Relaxed crystal structures

Rb2ZnGeSe4 (I-42m), relaxed in r2SCAN:
{"group": "I-42m", "cell": {"a": 8.299, "c": 6.626}, "sites": [["Rb", "4c", 0, 0.5, 0], ["Zn", "2a", 0, 0, 0], ["Ge", "2b", 0, 0, 0.5], ["Se", "8i", 0.1537, 0.1537, 0.2644]]}

Ag2ZnSiS4 (Pc), relaxed in r2SCAN:
{"group": "Pc", "cell": {"a": 6.425, "b": 6.549, "c": 10.162, "beta": 128.79}, "sites": [["Ag", "2a", 0, 0.1537, 0], ["Ag", "2a", 0.2345, 0.3203, 0.7479], ["Zn", "2a", 0.7423, 0.314, 0.2427], ["Si", "2a", 0.4981, 0.1838, 0.4955], ["S", "2a", 0.1535, 0.1995, 0.482], ["S", "2a", 0.4097, 0.3153, 0.2738], ["S", "2a", 0.6128, 0.1265, 0.0079], ["S", "2a", 0.8166, 0.3404, 0.7188]]}

Cu2ZnSiS4 (Pc), relaxed in r2SCAN:
{"group": "Pc", "cell": {"a": 6.111, "b": 6.367, "c": 9.573, "beta": 129.63}, "sites": [["Cu", "2a", 0, 0.154, 0], ["Cu", "2a", 0.2458, 0.3287, 0.7507], ["Zn", "2a", 0.7474, 0.3254, 0.2469], ["Si", "2a", 0.5034, 0.1732, 0.4989], ["S", "2a", 0.1571, 0.175, 0.5034], ["S", "2a", 0.3762, 0.3297, 0.2587], ["S", "2a", 0.6209, 0.1422, 0.9946], ["S", "2a", 0.8625, 0.326, 0.7395]]}
